Relaxed crystal structures

BAs (F-43m), relaxed in r2SCAN:
{"group": "F-43m", "cell": {"a": 4.784}, "sites": [["B", "4a", 0, 0, 0], ["As", "4c", 0.25, 0.25, 0.25]]}

BAs (P63mc), relaxed in r2SCAN:
{"group": "P6_3mc", "cell": {"a": 3.366, "c": 5.574}, "sites": [["B", "2b", "1/3", "2/3", 0], ["As", "2b", "1/3", "2/3", 0.3742]]}

B8SbAs7 (F-43m), relaxed in r2SCAN:
{"group": "F-43m", "cell": {"a": 9.694}, "sites": [["B", "16e", 0.1301, 0.1301, 0.1301], ["B", "16e", 0.6247, 0.6247, 0.6247], ["Sb", "4a", 0, 0, 0], ["As", "4b", 0.5, 0.5, 0.5], ["As", "24g", 0.0013, 0.25, 0.25]]}

BAs (P42/mnm), relaxed in r2SCAN:
{"group": "P4_2/mnm", "cell": {"a": 5.857, "c": 3.371}, "sites": [["B", "4g", 0.3227, 0.6773, 0], ["As", "4f", 0.3184, 0.3184, 0]]}

BAs (P63mc), relaxed in r2SCAN:
{"group": "P6_3mc", "cell": {"a": 3.374, "c": 11.093}, "sites": [["B", "2a", 0, 0, 0], ["B", "2b", "1/3", "2/3", 0.2487], ["As", "2a", 0, 0, 0.1862], ["As", "2b", "1/3", "2/3", 0.4372]]}
